Relaxed structures from a DFT study of these cases:
- bis(cyclopentadienyl)ruthenium adsorbed on bare C54-TiSi2(001)
- the reaction RuCp2 → C10H9Ru* + H* (by C-H scission, with further changes of bonds; RuCp2 = bis(cyclopentadienyl)ruthenium) on bare C54-TiSi2(001)

They can include metastable forms and reference structures, such as a clean host or a free molecule. Learned potentials proposed many of the starting structures, and made any amorphous part.

A slab (C10H10RuSi64Ti32), relaxed in r2SCAN+rVV10 with the first 48 atoms held:
117
Lattice="12.5473 0 0 -1.763 12.492 0 0 0 27.5" pbc="T T F"
Si 4.962 0.254 6
Ti 2.242 0.781 6
Si 12.07 1.307 6
Si 9.447 1.816 6
Ti 6.727 2.342 6
Si 4.008 2.869 6
Si 1.384 3.377 6
Ti 11.212 3.904 6
Si 8.493 4.43 6
Si 5.869 4.939 6
Ti 3.15 5.465 6
Si 0.43 5.992 6
Si 10.354 6.5 6
Ti 7.634 7.027 6
Si 4.915 7.553 6
Si 2.292 8.062 6
Ti -0.428 8.588 6
Si 9.4 9.115 6
Si 6.776 9.623 6
Ti 4.057 10.15 6
Si 1.338 10.676 6
Si -1.286 11.184 6
Ti 8.542 11.711 6
Si 5.822 12.238 6
Ti 0 0 8.127
Si 9.828 0.527 8.127
Si 7.204 1.035 8.127
Ti 4.485 1.562 8.127
Si 1.765 2.088 8.127
Si 11.689 2.596 8.127
Ti 8.97 3.123 8.127
Si 6.25 3.65 8.127
Si 3.627 4.158 8.127
Ti 0.907 4.684 8.127
Si 10.735 5.211 8.127
Si 8.112 5.719 8.127
Ti 5.392 6.246 8.127
Si 2.673 6.773 8.127
Si 0.049 7.281 8.127
Ti 9.877 7.808 8.127
Si 7.158 8.334 8.127
Si 4.534 8.842 8.127
Ti 1.814 9.369 8.127
Si -0.905 9.896 8.127
Si 9.019 10.404 8.127
Ti 6.299 10.93 8.127
Si 3.58 11.457 8.127
Si 0.956 11.965 8.127
Ti 6.278 0.002 10.247
Ti 2.699 3.123 10.243
Ti -0.878 6.246 10.242
Ti 8.085 9.367 10.247
Si 9.894 11.407 10.243
Si 3.53 0.581 10.288
Si 0.907 1.082 10.286
Ti 10.753 1.562 10.349
Si 8.063 2.059 10.262
Si 5.434 2.543 10.285
Si -0.031 3.685 10.322
Si 9.878 4.195 10.252
Si 4.483 5.182 10.258
Si 1.856 5.667 10.289
Si 8.928 6.826 10.286
Si 6.299 7.32 10.26
Ti 3.602 7.808 10.346
Si 0.905 8.301 10.262
Si 10.826 8.786 10.285
Si 5.348 9.948 10.29
Si 2.723 10.441 10.262
Ti 0.027 10.931 10.338
Si 7.243 11.912 10.288
Ti 7.179 4.685 10.35
Si 9.472 12.478 12.344
Ti 8.586 0.728 12.373
Si 3.187 1.939 12.44
Si 10.239 3.104 12.368
Si 7.726 3.164 12.406
Ti 5.055 3.872 12.377
Si 2.284 4.325 12.449
Ti 9.331 5.514 12.383
Si 6.649 6.218 12.393
Si 4.135 6.286 12.394
Ti 1.439 6.979 12.386
Ti 5.754 8.64 12.387
Si 3.07 9.333 12.394
Si 0.557 9.421 12.393
Ti 10.422 10.094 12.384
Ti 2.165 11.756 12.39
Si -0.544 12.403 12.388
Si 5.834 1.181 12.467
Ti 0.394 2.386 12.497
Si -0.475 5.082 12.461
Si 11.236 7.436 12.459
Si 8.52 8.18 12.464
Si 7.674 10.523 12.489
Si 4.905 11.319 12.473
H 1.24 1.84 14.787
C 0.279 2.242 15.102
H 11.518 0.418 15.243
C 11.641 1.477 15.404
H 0.722 4.426 15.384
C 0.027 3.608 15.485
C 10.666 2.376 15.928
C 11.24 3.684 15.978
H 9.662 2.115 16.226
H 10.745 4.581 16.317
Ru -0.132 2.337 17.235
H 2.468 1.256 18.009
C 1.539 1.608 18.431
H -1.469 12.241 18.525
C 0.386 0.809 18.701
H 1.917 3.794 18.728
C 1.247 2.953 18.809
C 11.924 1.662 19.242
C -0.091 2.988 19.309
H 10.936 1.36 19.551
H 11.939 3.861 19.675

A slab (C10H10RuSi64Ti32), relaxed in r2SCAN+rVV10 with the first 48 atoms held:
117
Lattice="12.5473 0 0 -1.763 12.492 0 0 0 27.5" pbc="T T F"
Si 4.962 0.254 6
Ti 2.242 0.781 6
Si 12.07 1.307 6
Si 9.447 1.816 6
Ti 6.727 2.342 6
Si 4.008 2.869 6
Si 1.384 3.377 6
Ti 11.212 3.904 6
Si 8.493 4.43 6
Si 5.869 4.939 6
Ti 3.15 5.465 6
Si 0.43 5.992 6
Si 10.354 6.5 6
Ti 7.634 7.027 6
Si 4.915 7.553 6
Si 2.292 8.062 6
Ti -0.428 8.588 6
Si 9.4 9.115 6
Si 6.776 9.623 6
Ti 4.057 10.15 6
Si 1.338 10.676 6
Si -1.286 11.184 6
Ti 8.542 11.711 6
Si 5.822 12.238 6
Ti 0 0 8.127
Si 9.828 0.527 8.127
Si 7.204 1.035 8.127
Ti 4.485 1.562 8.127
Si 1.765 2.088 8.127
Si 11.689 2.596 8.127
Ti 8.97 3.123 8.127
Si 6.25 3.65 8.127
Si 3.627 4.158 8.127
Ti 0.907 4.684 8.127
Si 10.735 5.211 8.127
Si 8.112 5.719 8.127
Ti 5.392 6.246 8.127
Si 2.673 6.773 8.127
Si 0.049 7.281 8.127
Ti 9.877 7.808 8.127
Si 7.158 8.334 8.127
Si 4.534 8.842 8.127
Ti 1.814 9.369 8.127
Si -0.905 9.896 8.127
Si 9.019 10.404 8.127
Ti 6.299 10.93 8.127
Si 3.58 11.457 8.127
Si 0.956 11.965 8.127
Si 8.051 2.071 10.245
Ti 11.657 6.248 10.247
Ti 3.596 7.825 10.231
Ti 0.034 10.919 10.242
Ti 4.525 12.476 10.232
Si 3.553 0.513 10.284
Si 0.971 0.992 10.312
Ti 10.785 1.551 10.321
Si 5.406 2.551 10.334
Si -0.015 3.68 10.316
Si 9.891 4.162 10.25
Ti 7.152 4.685 10.335
Si 4.422 5.265 10.324
Si 1.831 5.737 10.285
Si 8.925 6.779 10.261
Si 6.305 7.313 10.261
Si 0.856 8.372 10.277
Si 10.819 8.82 10.281
Ti 8.091 9.367 10.299
Si 5.363 9.913 10.276
Si 2.776 10.374 10.271
Si 9.871 11.423 10.265
Si 7.256 11.95 10.26
Ti 2.698 3.12 10.395
Si 11.356 0.098 12.376
Ti 8.578 0.785 12.376
Si 5.876 1.179 12.431
Si 10.278 3.022 12.355
Si 7.641 3.186 12.353
Si -0.418 4.997 12.412
Ti 9.357 5.445 12.378
Si 6.565 6.154 12.372
Si 3.971 6.634 12.437
Ti 1.287 7.096 12.404
Si 11.145 7.482 12.406
Si 8.596 7.956 12.388
Ti 5.838 8.637 12.406
Si 3.109 9.037 12.411
Si 0.527 9.733 12.434
Ti 10.342 10.097 12.407
Si 7.586 10.776 12.387
Si 5.028 11.236 12.393
Ti 2.361 11.656 12.405
Si -0.331 12.164 12.427
Ti 0.468 2.329 12.453
Ti 4.839 3.892 12.48
Si 3.337 1.586 12.56
Si 2.199 4.711 12.566
Ru 2.793 3.154 14.234
H 5.681 4.144 14.164
H -0.194 2.135 14.407
C 0.77 2.46 14.858
C 4.819 3.844 14.861
H 1.787 0.493 15.243
H 0.389 4.635 15.268
H 5.724 1.829 15.388
H 4.326 5.987 15.426
C 1.703 1.544 15.472
C 0.962 3.746 15.484
C 5.469 2.823 15.728
C 4.723 5.035 15.749
C 2.495 2.271 16.369
C 2.036 3.636 16.375
H 3.32 1.888 16.944
C 5.698 3.356 16.955
H 2.464 4.434 16.959
C 5.235 4.729 16.968
H 6.148 2.845 17.797
H 5.289 5.393 17.821

A slab (C10H10RuSi64Ti32), relaxed in r2SCAN+rVV10 with the first 48 atoms held:
117
Lattice="12.5473 0 0 -1.763 12.492 0 0 0 27.5" pbc="T T F"
Si 4.962 0.254 6
Ti 2.242 0.781 6
Si 12.07 1.307 6
Si 9.447 1.816 6
Ti 6.727 2.342 6
Si 4.008 2.869 6
Si 1.384 3.377 6
Ti 11.212 3.904 6
Si 8.493 4.43 6
Si 5.869 4.939 6
Ti 3.15 5.465 6
Si 0.43 5.992 6
Si 10.354 6.5 6
Ti 7.634 7.027 6
Si 4.915 7.553 6
Si 2.292 8.062 6
Ti -0.428 8.588 6
Si 9.4 9.115 6
Si 6.776 9.623 6
Ti 4.057 10.15 6
Si 1.338 10.676 6
Si -1.286 11.184 6
Ti 8.542 11.711 6
Si 5.822 12.238 6
Ti 0 0 8.127
Si 9.828 0.527 8.127
Si 7.204 1.035 8.127
Ti 4.485 1.562 8.127
Si 1.765 2.088 8.127
Si 11.689 2.596 8.127
Ti 8.97 3.123 8.127
Si 6.25 3.65 8.127
Si 3.627 4.158 8.127
Ti 0.907 4.684 8.127
Si 10.735 5.211 8.127
Si 8.112 5.719 8.127
Ti 5.392 6.246 8.127
Si 2.673 6.773 8.127
Si 0.049 7.281 8.127
Ti 9.877 7.808 8.127
Si 7.158 8.334 8.127
Si 4.534 8.842 8.127
Ti 1.814 9.369 8.127
Si -0.905 9.896 8.127
Si 9.019 10.404 8.127
Ti 6.299 10.93 8.127
Si 3.58 11.457 8.127
Si 0.956 11.965 8.127
Ti 6.279 0.001 10.246
Ti 2.698 3.123 10.241
Si 9.875 4.201 10.246
Ti -0.878 6.247 10.246
Ti 8.086 9.367 10.248
Si 3.534 0.58 10.283
Si 0.902 1.086 10.279
Si 8.065 2.055 10.262
Si 5.432 2.542 10.284
Si -0.032 3.689 10.326
Si 4.483 5.182 10.259
Si 1.856 5.667 10.293
Si 8.93 6.826 10.285
Si 6.298 7.32 10.261
Ti 3.603 7.807 10.343
Si 0.907 8.298 10.265
Si 10.825 8.788 10.283
Si 5.351 9.947 10.291
Si 2.724 10.437 10.261
Ti 0.028 10.93 10.34
Si 9.893 11.415 10.251
Si 7.246 11.91 10.287
Ti 10.754 1.561 10.351
Ti 7.179 4.684 10.351
Si 10.231 3.106 12.348
Si 11.258 0 12.365
Ti 8.587 0.72 12.371
Si 3.179 1.928 12.429
Si 7.713 3.152 12.408
Ti 5.051 3.87 12.377
Ti 9.324 5.51 12.382
Si 6.644 6.213 12.393
Si 4.135 6.29 12.393
Ti 1.44 6.977 12.39
Ti 5.764 8.643 12.388
Si 3.082 9.332 12.394
Si 0.572 9.42 12.397
Ti 10.431 10.1 12.383
Ti 2.164 11.754 12.382
Si -0.529 12.423 12.381
Si 5.831 1.183 12.467
Ti 0.393 2.388 12.492
Si 2.3 4.313 12.456
Si -0.487 5.097 12.476
Si 11.219 7.451 12.452
Si 8.529 8.178 12.463
Si 7.693 10.528 12.486
Si 4.894 11.321 12.476
H 0.254 3.461 14.765
C 0.138 2.428 15.086
H 10.454 2.17 15.204
H 2.26 1.76 15.395
C 11.439 1.764 15.38
C 1.206 1.548 15.488
C 11.745 0.483 15.926
C 0.619 0.351 15.991
H 9.262 12.227 16.219
H -0.605 11.978 16.347
Ru -0.001 2.049 17.222
H 0.048 4.874 17.945
C 0.02 3.89 18.387
H 2.187 3.382 18.626
H 10.373 3.479 18.554
C 1.153 3.097 18.744
C 11.389 3.15 18.706
C 0.675 1.863 19.279
C 11.793 1.894 19.255
H 1.285 1.05 19.642
H 11.136 1.11 19.596

A slab (C10H10RuSi64Ti32), relaxed in r2SCAN+rVV10 with the first 48 atoms held:
117
Lattice="12.5473 0 0 -1.763 12.492 0 0 0 27.5" pbc="T T F"
Si 4.962 0.254 6
Ti 2.242 0.781 6
Si 12.07 1.307 6
Si 9.447 1.816 6
Ti 6.727 2.342 6
Si 4.008 2.869 6
Si 1.384 3.377 6
Ti 11.212 3.904 6
Si 8.493 4.43 6
Si 5.869 4.939 6
Ti 3.15 5.465 6
Si 0.43 5.992 6
Si 10.354 6.5 6
Ti 7.634 7.027 6
Si 4.915 7.553 6
Si 2.292 8.062 6
Ti -0.428 8.588 6
Si 9.4 9.115 6
Si 6.776 9.623 6
Ti 4.057 10.15 6
Si 1.338 10.676 6
Si -1.286 11.184 6
Ti 8.542 11.711 6
Si 5.822 12.238 6
Ti 0 0 8.127
Si 9.828 0.527 8.127
Si 7.204 1.035 8.127
Ti 4.485 1.562 8.127
Si 1.765 2.088 8.127
Si 11.689 2.596 8.127
Ti 8.97 3.123 8.127
Si 6.25 3.65 8.127
Si 3.627 4.158 8.127
Ti 0.907 4.684 8.127
Si 10.735 5.211 8.127
Si 8.112 5.719 8.127
Ti 5.392 6.246 8.127
Si 2.673 6.773 8.127
Si 0.049 7.281 8.127
Ti 9.877 7.808 8.127
Si 7.158 8.334 8.127
Si 4.534 8.842 8.127
Ti 1.814 9.369 8.127
Si -0.905 9.896 8.127
Si 9.019 10.404 8.127
Ti 6.299 10.93 8.127
Si 3.58 11.457 8.127
Si 0.956 11.965 8.127
Ti 6.275 0.015 10.229
Si 8.051 2.062 10.247
Si 6.293 7.296 10.248
Si 2.721 10.45 10.228
Si 3.529 0.568 10.28
Si 0.93 1.02 10.282
Ti 10.763 1.562 10.296
Si 5.419 2.555 10.292
Ti 2.693 3.118 10.257
Si -0.036 3.669 10.266
Si 9.877 4.175 10.254
Ti 7.176 4.677 10.328
Si 4.472 5.182 10.263
Si 1.84 5.688 10.321
Ti 11.665 6.24 10.296
Si 8.929 6.796 10.269
Ti 3.612 7.816 10.341
Si 0.89 8.318 10.285
Si 10.832 8.792 10.332
Ti 8.071 9.364 10.253
Si 5.384 9.951 10.282
Ti 0.028 10.948 10.349
Si 9.849 11.43 10.271
Si 7.253 11.936 10.268
Si 11.313 0.15 12.36
Ti 8.612 0.761 12.389
Si 5.924 1.242 12.435
Ti 0.337 2.309 12.384
Si 10.206 3.018 12.362
Si 7.667 3.164 12.37
Ti 4.968 3.844 12.398
Si -0.409 4.863 12.384
Ti 9.293 5.453 12.377
Si 6.618 6.169 12.373
Si 4.082 6.289 12.372
Si 8.613 8.059 12.378
Ti 5.839 8.629 12.362
Si 3.316 9.451 12.355
Si 0.812 9.601 12.352
Si 7.638 10.684 12.379
Si 5.028 11.336 12.443
Ti 2.34 11.815 12.366
Si 3 1.848 12.462
Si 2.214 4.267 12.489
Ti 1.302 6.992 12.5
Ti 10.4 10.127 12.452
Si 11.097 7.377 12.602
Si -0.483 12.254 12.595
Ru -0.168 8.623 14.148
H 1.568 6.188 14.28
H 9.753 10.305 14.425
C -0.729 11.407 14.406
C 10.844 10.225 14.627
C 1.246 7.065 14.918
C 0.462 10.701 15.019
H 1.476 11.094 15.001
H -1.063 12.293 14.983
H 3.248 8.079 15.238
H -0.553 5.961 15.729
C 2.385 7.602 15.685
C -1.323 9.503 15.81
C 0.344 6.52 15.952
C 0.048 9.793 16.027
H 10.581 8.893 16.427
H 0.675 9.359 16.79
C 2.146 7.431 17.018
C 0.88 6.768 17.187
H 2.786 7.765 17.824
H 0.434 6.507 18.137

A slab (C10H10RuSi64Ti32), relaxed in r2SCAN+rVV10 with the first 48 atoms held:
117
Lattice="12.5473 0 0 -1.763 12.492 0 0 0 27.5" pbc="T T F"
Si 4.962 0.254 6
Ti 2.242 0.781 6
Si 12.07 1.307 6
Si 9.447 1.816 6
Ti 6.727 2.342 6
Si 4.008 2.869 6
Si 1.384 3.377 6
Ti 11.212 3.904 6
Si 8.493 4.43 6
Si 5.869 4.939 6
Ti 3.15 5.465 6
Si 0.43 5.992 6
Si 10.354 6.5 6
Ti 7.634 7.027 6
Si 4.915 7.553 6
Si 2.292 8.062 6
Ti -0.428 8.588 6
Si 9.4 9.115 6
Si 6.776 9.623 6
Ti 4.057 10.15 6
Si 1.338 10.676 6
Si -1.286 11.184 6
Ti 8.542 11.711 6
Si 5.822 12.238 6
Ti 0 0 8.127
Si 9.828 0.527 8.127
Si 7.204 1.035 8.127
Ti 4.485 1.562 8.127
Si 1.765 2.088 8.127
Si 11.689 2.596 8.127
Ti 8.97 3.123 8.127
Si 6.25 3.65 8.127
Si 3.627 4.158 8.127
Ti 0.907 4.684 8.127
Si 10.735 5.211 8.127
Si 8.112 5.719 8.127
Ti 5.392 6.246 8.127
Si 2.673 6.773 8.127
Si 0.049 7.281 8.127
Ti 9.877 7.808 8.127
Si 7.158 8.334 8.127
Si 4.534 8.842 8.127
Ti 1.814 9.369 8.127
Si -0.905 9.896 8.127
Si 9.019 10.404 8.127
Ti 6.299 10.93 8.127
Si 3.58 11.457 8.127
Si 0.956 11.965 8.127
Si 0.89 1.066 10.246
Ti 2.684 3.117 10.236
Si 9.882 4.213 10.238
Ti -0.872 6.259 10.229
Si 0.909 8.29 10.246
Ti 8.087 9.377 10.244
Si 3.526 0.568 10.278
Ti 10.758 1.575 10.35
Si 8.03 2.083 10.312
Si 5.434 2.537 10.328
Si -0.02 3.706 10.285
Si 4.49 5.155 10.259
Si 1.869 5.663 10.28
Si 8.934 6.829 10.274
Si 6.309 7.299 10.251
Ti 3.607 7.793 10.326
Si 10.818 8.797 10.289
Si 5.357 9.919 10.264
Si 2.718 10.413 10.258
Ti 0.021 10.921 10.336
Si 9.861 11.444 10.259
Si 7.227 11.946 10.306
Ti 4.506 12.486 10.288
Ti 7.198 4.681 10.352
Si 6.698 6.196 12.35
Si 11.25 0.05 12.376
Si 3.16 1.89 12.415
Ti 0.414 2.386 12.372
Si 10.432 3.221 12.371
Ti 5.028 3.856 12.436
Si 2.275 4.324 12.432
Ti 9.424 5.564 12.362
Si 4.134 6.29 12.367
Ti 1.458 6.968 12.384
Si 11.285 7.468 12.442
Si 8.531 8.164 12.434
Ti 5.766 8.597 12.387
Si 3.03 9.269 12.382
Si 0.514 9.368 12.378
Ti 10.4 10.118 12.385
Si 7.616 10.585 12.447
Si 4.922 11.088 12.368
Ti 2.092 11.693 12.362
Si -0.533 12.448 12.372
Ti 8.418 0.728 12.478
Si 7.944 3.314 12.479
Si -0.411 5.105 12.461
Si 5.646 1.099 12.567
H 7.081 12.409 14.137
Ru 6.855 2.224 14.243
H 4.616 4.403 14.442
C 8.323 0.659 14.843
C 5.367 3.744 14.91
H 7.137 5.109 15.135
H 10.109 1.995 15.278
C 6.64 4.194 15.419
H 4.117 1.969 15.467
H 5.123 11.521 15.488
C 5.031 2.527 15.602
C 9.429 1.241 15.652
C 5.941 12.168 15.774
C 7.103 3.236 16.33
C 6.106 2.204 16.441
H 8.046 3.251 16.85
C 9.427 0.679 16.887
C 6.597 12.194 16.961
H 6.189 1.326 17.058
H 10.105 0.918 17.697
H 6.367 11.592 17.83

A slab (C10H10RuSi64Ti32), relaxed in r2SCAN+rVV10 with the first 48 atoms held:
117
Lattice="12.5473 0 0 -1.763 12.492 0 0 0 27.5" pbc="T T F"
Si 4.962 0.254 6
Ti 2.242 0.781 6
Si 12.07 1.307 6
Si 9.447 1.816 6
Ti 6.727 2.342 6
Si 4.008 2.869 6
Si 1.384 3.377 6
Ti 11.212 3.904 6
Si 8.493 4.43 6
Si 5.869 4.939 6
Ti 3.15 5.465 6
Si 0.43 5.992 6
Si 10.354 6.5 6
Ti 7.634 7.027 6
Si 4.915 7.553 6
Si 2.292 8.062 6
Ti -0.428 8.588 6
Si 9.4 9.115 6
Si 6.776 9.623 6
Ti 4.057 10.15 6
Si 1.338 10.676 6
Si -1.286 11.184 6
Ti 8.542 11.711 6
Si 5.822 12.238 6
Ti 0 0 8.127
Si 9.828 0.527 8.127
Si 7.204 1.035 8.127
Ti 4.485 1.562 8.127
Si 1.765 2.088 8.127
Si 11.689 2.596 8.127
Ti 8.97 3.123 8.127
Si 6.25 3.65 8.127
Si 3.627 4.158 8.127
Ti 0.907 4.684 8.127
Si 10.735 5.211 8.127
Si 8.112 5.719 8.127
Ti 5.392 6.246 8.127
Si 2.673 6.773 8.127
Si 0.049 7.281 8.127
Ti 9.877 7.808 8.127
Si 7.158 8.334 8.127
Si 4.534 8.842 8.127
Ti 1.814 9.369 8.127
Si -0.905 9.896 8.127
Si 9.019 10.404 8.127
Ti 6.299 10.93 8.127
Si 3.58 11.457 8.127
Si 0.956 11.965 8.127
Ti 6.269 0.001 10.243
Ti 2.692 3.124 10.242
Ti 11.661 6.244 10.247
Si 6.284 7.33 10.245
Ti 8.091 9.371 10.247
Si 3.538 0.578 10.287
Si 0.909 1.064 10.258
Ti 10.76 1.561 10.35
Si 8.061 2.05 10.252
Si 5.423 2.561 10.322
Si -0.042 3.702 10.285
Si 9.876 4.188 10.262
Si 4.486 5.162 10.285
Si 1.862 5.665 10.289
Si 8.933 6.827 10.287
Ti 3.602 7.807 10.338
Si 0.907 8.297 10.262
Si 10.828 8.79 10.289
Si 5.35 9.952 10.287
Si 2.724 10.437 10.262
Ti 0.027 10.929 10.345
Si 9.877 11.418 10.26
Si 7.247 11.912 10.287
Ti 7.186 4.684 10.351
Si 6.692 6.252 12.347
Si 11.287 0.03 12.393
Ti 8.606 0.73 12.385
Si 3.103 1.918 12.442
Ti 0.34 2.374 12.378
Si 7.705 3.141 12.365
Si 10.219 3.085 12.408
Si 2.211 4.301 12.445
Ti 9.352 5.519 12.371
Si 4.163 6.33 12.386
Ti 1.463 6.983 12.391
Ti 5.758 8.644 12.386
Si 3.075 9.319 12.395
Si 0.563 9.407 12.394
Ti 10.423 10.099 12.386
Ti 2.187 11.759 12.385
Si -0.512 12.447 12.393
Si 5.863 1.169 12.464
Ti 4.996 3.857 12.497
Si -0.44 5.065 12.467
Si 11.27 7.422 12.472
Si 8.509 8.207 12.482
Si 7.663 10.556 12.465
Si 4.935 11.305 12.462
H 4.239 4.538 14.78
C 5.107 3.964 15.098
H 6.75 5.501 15.175
H 4.247 1.921 15.45
C 6.423 4.49 15.369
C 5.091 2.588 15.523
C 7.21 3.433 15.916
C 6.391 2.266 16.01
H 8.249 3.503 16.199
H 6.704 1.3 16.375
Ru 5.519 3.859 17.231
H 3.295 5.602 17.969
C 4.096 5.023 18.404
H 5.788 6.486 18.484
H 3.15 3.018 18.725
C 5.417 5.491 18.674
C 4.019 3.653 18.8
C 6.161 4.409 19.233
C 5.297 3.272 19.312
H 7.194 4.442 19.544
H 5.563 2.299 19.694

A slab (C10H10RuSi64Ti32), relaxed in r2SCAN+rVV10 with the first 48 atoms held:
117
Lattice="12.5473 0 0 -1.763 12.492 0 0 0 27.5" pbc="T T F"
Si 4.962 0.254 6
Ti 2.242 0.781 6
Si 12.07 1.307 6
Si 9.447 1.816 6
Ti 6.727 2.342 6
Si 4.008 2.869 6
Si 1.384 3.377 6
Ti 11.212 3.904 6
Si 8.493 4.43 6
Si 5.869 4.939 6
Ti 3.15 5.465 6
Si 0.43 5.992 6
Si 10.354 6.5 6
Ti 7.634 7.027 6
Si 4.915 7.553 6
Si 2.292 8.062 6
Ti -0.428 8.588 6
Si 9.4 9.115 6
Si 6.776 9.623 6
Ti 4.057 10.15 6
Si 1.338 10.676 6
Si -1.286 11.184 6
Ti 8.542 11.711 6
Si 5.822 12.238 6
Ti 0 0 8.127
Si 9.828 0.527 8.127
Si 7.204 1.035 8.127
Ti 4.485 1.562 8.127
Si 1.765 2.088 8.127
Si 11.689 2.596 8.127
Ti 8.97 3.123 8.127
Si 6.25 3.65 8.127
Si 3.627 4.158 8.127
Ti 0.907 4.684 8.127
Si 10.735 5.211 8.127
Si 8.112 5.719 8.127
Ti 5.392 6.246 8.127
Si 2.673 6.773 8.127
Si 0.049 7.281 8.127
Ti 9.877 7.808 8.127
Si 7.158 8.334 8.127
Si 4.534 8.842 8.127
Ti 1.814 9.369 8.127
Si -0.905 9.896 8.127
Si 9.019 10.404 8.127
Ti 6.299 10.93 8.127
Si 3.58 11.457 8.127
Si 0.956 11.965 8.127
Si 3.558 0.49 10.241
Ti 10.79 1.549 10.23
Si 1.844 5.731 10.247
Ti 3.612 7.796 10.248
Si 10.791 8.877 10.25
Si 5.379 9.889 10.243
Ti 0.019 10.916 10.229
Ti 6.255 0 10.329
Si 0.942 0.978 10.276
Si 8.006 2.114 10.306
Si 5.417 2.607 10.34
Ti 2.686 3.11 10.316
Si 0.019 3.615 10.252
Si 9.944 4.096 10.264
Si 4.445 5.224 10.334
Ti -0.858 6.243 10.35
Si 8.984 6.757 10.251
Si 6.327 7.255 10.267
Si 0.872 8.372 10.283
Ti 8.084 9.376 10.314
Si 2.747 10.362 10.272
Si 9.829 11.495 10.281
Si 7.215 12.01 10.261
Ti 7.211 4.698 10.362
Si 3.096 1.575 12.345
Ti 9.594 5.453 12.323
Si 4.983 11.004 12.335
Si 11.181 0.332 12.423
Ti 0.486 2.269 12.372
Si 10.389 2.786 12.425
Si 7.947 3.362 12.441
Si 2.263 4.574 12.411
Si -0.291 4.716 12.395
Ti 1.323 7.04 12.367
Si 11.13 7.786 12.384
Si 8.566 7.861 12.371
Ti 5.896 8.587 12.355
Si 3.106 9.055 12.395
Si 0.418 9.691 12.437
Ti 10.241 10.192 12.39
Si 7.552 10.845 12.361
Ti 2.255 11.638 12.371
Si -0.443 12.108 12.423
Ti 8.455 0.786 12.456
Si 5.571 1.354 12.484
Si 4.091 6.577 12.451
Ti 4.857 3.859 12.591
Si 6.686 6.081 12.559
H 3.175 4.016 13.605
Ru 6.783 2.366 14.202
C 6.06 4.282 14.519
C 6.913 5.506 14.502
H 8.789 0.103 14.633
H 7.992 5.369 14.625
C 8.076 0.799 15.089
C 4.908 4.669 15.225
H 4.43 12.077 15.173
C 6.246 6.51 15.311
C 6.723 0.479 15.464
H 4.081 4.014 15.464
H 6.637 7.499 15.52
C 8.427 2.03 15.742
H 9.385 2.522 15.68
C 5.025 6.016 15.692
H 4.263 6.553 16.241
C 6.232 1.517 16.287
C 7.284 2.479 16.437
H 5.246 1.58 16.718
H 7.207 3.406 16.984

A slab (C10H10RuSi64Ti32), relaxed in r2SCAN+rVV10 with the first 48 atoms held:
117
Lattice="12.5473 0 0 -1.763 12.492 0 0 0 27.5" pbc="T T F"
Si 4.962 0.254 6
Ti 2.242 0.781 6
Si 12.07 1.307 6
Si 9.447 1.816 6
Ti 6.727 2.342 6
Si 4.008 2.869 6
Si 1.384 3.377 6
Ti 11.212 3.904 6
Si 8.493 4.43 6
Si 5.869 4.939 6
Ti 3.15 5.465 6
Si 0.43 5.992 6
Si 10.354 6.5 6
Ti 7.634 7.027 6
Si 4.915 7.553 6
Si 2.292 8.062 6
Ti -0.428 8.588 6
Si 9.4 9.115 6
Si 6.776 9.623 6
Ti 4.057 10.15 6
Si 1.338 10.676 6
Si -1.286 11.184 6
Ti 8.542 11.711 6
Si 5.822 12.238 6
Ti 0 0 8.127
Si 9.828 0.527 8.127
Si 7.204 1.035 8.127
Ti 4.485 1.562 8.127
Si 1.765 2.088 8.127
Si 11.689 2.596 8.127
Ti 8.97 3.123 8.127
Si 6.25 3.65 8.127
Si 3.627 4.158 8.127
Ti 0.907 4.684 8.127
Si 10.735 5.211 8.127
Si 8.112 5.719 8.127
Ti 5.392 6.246 8.127
Si 2.673 6.773 8.127
Si 0.049 7.281 8.127
Ti 9.877 7.808 8.127
Si 7.158 8.334 8.127
Si 4.534 8.842 8.127
Ti 1.814 9.369 8.127
Si -0.905 9.896 8.127
Si 9.019 10.404 8.127
Ti 6.299 10.93 8.127
Si 3.58 11.457 8.127
Si 0.956 11.965 8.127
Si 3.575 0.47 10.236
Ti 10.77 1.568 10.237
Si 0.017 3.618 10.245
Ti 3.606 7.8 10.244
Si 10.782 8.887 10.246
Ti 0.016 10.916 10.231
Si 0.927 0.978 10.284
Si 8.02 2.149 10.327
Si 5.423 2.599 10.314
Ti 2.696 3.11 10.349
Si 9.926 4.117 10.277
Ti 7.184 4.692 10.288
Si 4.463 5.229 10.306
Si 1.831 5.732 10.258
Ti -0.877 6.256 10.335
Si 8.974 6.764 10.257
Si 6.335 7.256 10.266
Si 0.875 8.378 10.288
Ti 8.083 9.383 10.326
Si 5.382 9.878 10.252
Si 2.759 10.347 10.274
Si 9.823 11.513 10.281
Si 7.2 12.022 10.258
Ti 6.256 0.003 10.354
Si 11.171 0.364 12.436
Ti 8.42 0.828 12.433
Si 3.018 1.46 12.363
Ti 0.486 2.296 12.37
Si 10.29 2.795 12.413
Si 2.196 4.633 12.375
Si -0.326 4.728 12.372
Ti 9.604 5.484 12.362
Si 6.779 6.088 12.377
Si 4.075 6.584 12.444
Ti 1.289 7.056 12.385
Si 11.18 7.809 12.378
Si 8.665 7.907 12.381
Ti 5.928 8.578 12.387
Si 3.151 9.017 12.429
Si 0.409 9.707 12.442
Ti 10.233 10.209 12.384
Si 7.556 10.889 12.366
Si 4.994 10.978 12.354
Ti 2.268 11.613 12.363
Si 5.508 1.367 12.484
Ti 5.045 3.96 12.478
Si -0.444 12.069 12.464
Si 7.803 3.598 12.57
H 4.573 4.741 14.142
Ru 6.596 2.468 14.245
H 8.799 0.252 14.434
C 5.058 3.971 14.842
C 8.076 0.939 14.905
H 3.28 2.585 15.143
H 4.523 12.108 15.209
H 9.375 2.701 15.386
C 6.809 0.526 15.459
C 8.455 2.165 15.559
C 3.927 3.337 15.573
H 6.438 5.59 15.62
C 5.621 4.917 15.844
C 6.391 1.517 16.358
C 7.414 2.528 16.424
C 3.866 3.842 16.832
H 5.46 1.536 16.898
H 7.371 3.417 17.029
C 4.916 4.825 17
H 3.159 3.554 17.6
H 5.1 5.388 17.905
